Relaxed structures: Sb2Te2Se on MoO3

In the stack, the two sheets are strained by up to about 3% to share a cell.

The stack (Mo24O72Sb22Se11Te22), relaxed in r2SCAN+rVV10:
151
Lattice="11.0397 0 0 0.3969 15.2818 0 0 0 30.4143" pbc="T T F"
O 2.761 0.129 6.988
O 6.441 0.129 6.989
O 10.121 0.128 6.988
O 2.86 3.948 6.987
O 6.54 3.948 6.988
O 10.22 3.949 6.987
O 2.959 7.769 6.986
O 6.64 7.769 6.986
O 10.319 7.769 6.986
O 3.059 11.59 6.987
O 6.739 11.589 6.987
O 10.419 11.59 6.987
Mo 2.762 0.228 8.655
Mo 6.442 0.228 8.656
Mo 10.122 0.228 8.655
Mo 2.86 4.048 8.654
Mo 6.542 4.048 8.654
Mo 10.22 4.048 8.654
Mo 2.958 7.869 8.652
Mo 6.642 7.868 8.653
Mo 10.32 7.868 8.653
Mo 3.059 11.689 8.654
Mo 6.74 11.689 8.654
Mo 10.421 11.689 8.654
O 2.808 1.988 8.916
O 6.487 1.989 8.916
O 10.167 1.989 8.916
O 2.907 5.809 8.914
O 6.587 5.809 8.915
O 10.266 5.809 8.916
O 3.006 9.629 8.914
O 6.686 9.629 8.914
O 10.366 9.629 8.915
O 3.105 13.449 8.916
O 6.785 13.45 8.915
O 10.465 13.449 8.916
O 0.921 0.008 9.213
O 4.601 0.008 9.214
O 8.281 0.009 9.214
O 1.019 3.829 9.212
O 4.7 3.828 9.214
O 8.38 3.829 9.213
O 1.119 7.649 9.21
O 4.799 7.65 9.213
O 8.48 7.649 9.213
O 1.219 11.469 9.212
O 4.898 11.47 9.213
O 8.58 11.47 9.214
O 2.855 3.809 11.083
O 6.538 3.81 11.091
O 10.216 3.81 11.09
O 2.954 7.63 11.078
O 6.639 7.63 11.077
O 10.318 7.631 11.089
O 3.056 11.451 11.091
O 6.739 11.452 11.081
O 10.42 11.452 11.087
O 3.155 15.271 11.093
O 6.835 15.272 11.093
O 10.517 15.272 11.089
O 0.972 1.83 11.37
O 4.652 1.83 11.375
O 8.332 1.833 11.377
O 4.75 5.65 11.362
O 1.071 5.651 11.371
O 8.432 5.653 11.38
O 1.17 9.472 11.379
O 4.849 9.474 11.363
O 8.53 9.475 11.374
O 1.27 13.292 11.378
O 4.949 13.294 11.375
O 8.63 13.297 11.372
Mo 1.014 3.587 11.616
Mo 4.694 3.588 11.611
Mo 8.376 3.591 11.626
Mo 1.116 7.407 11.618
Mo 4.796 7.407 11.594
Mo 8.476 7.412 11.616
Mo 1.217 11.23 11.625
Mo 4.899 11.228 11.61
Mo 8.578 11.233 11.612
Mo 1.314 15.05 11.624
Mo 4.995 15.05 11.624
Mo 8.676 15.053 11.622
O 1.007 3.688 13.294
O 4.673 3.708 13.288
O 8.374 3.698 13.303
O 1.122 7.506 13.296
O 4.793 7.524 13.271
O 8.469 7.534 13.293
O 1.22 11.337 13.303
O 4.922 11.332 13.288
O 8.587 11.356 13.289
O 1.308 15.159 13.301
O 4.997 15.158 13.302
O 8.685 15.161 13.3
Te 9.755 2.008 16.347
Te 11.041 13.123 16.349
Te 2.691 0.624 16.354
Te 5.786 3.393 16.372
Te 1.805 4.803 16.364
Te 8.861 6.167 16.364
Te 4.881 7.566 16.4
Te 0.9 8.967 16.364
Te 7.95 10.331 16.37
Te 3.969 11.737 16.376
Te 7.057 14.505 16.357
Sb 0.31 0.173 18.068
Sb 7.375 1.562 18.08
Sb 3.395 2.946 18.083
Sb 10.452 4.338 18.078
Sb 6.483 5.721 18.101
Sb 2.498 7.109 18.092
Sb 9.561 8.505 18.084
Sb 5.588 9.891 18.1
Sb 1.602 11.283 18.079
Sb 8.667 12.677 18.077
Sb 4.688 14.065 18.081
Se 5.019 1.101 19.898
Se 1.045 2.48 19.899
Se 8.106 3.868 19.893
Se 4.122 5.265 19.896
Se 11.182 6.649 19.9
Se 7.205 8.044 19.898
Se 3.223 9.437 19.908
Se 10.283 10.819 19.9
Se 6.31 12.215 19.9
Se 2.331 13.602 19.908
Se 9.397 14.98 19.899
Sb 2.659 0.63 21.672
Sb 9.725 2.02 21.675
Sb 5.744 3.409 21.679
Sb 1.766 4.8 21.674
Sb 8.831 6.192 21.68
Sb 4.848 7.584 21.678
Sb 0.874 8.973 21.675
Sb 7.936 10.36 21.676
Sb 3.952 11.749 21.674
Sb 11.016 13.138 21.671
Sb 7.036 14.521 21.675
Te 0.283 0.183 23.403
Te 7.346 1.574 23.401
Te 3.369 2.965 23.401
Te 10.427 4.351 23.401
Te 6.448 5.742 23.401
Te 2.47 7.13 23.401
Te 9.53 8.517 23.402
Te 5.552 9.908 23.402
Te 1.575 11.296 23.403
Te 8.633 12.686 23.403
Te 4.659 14.078 23.403
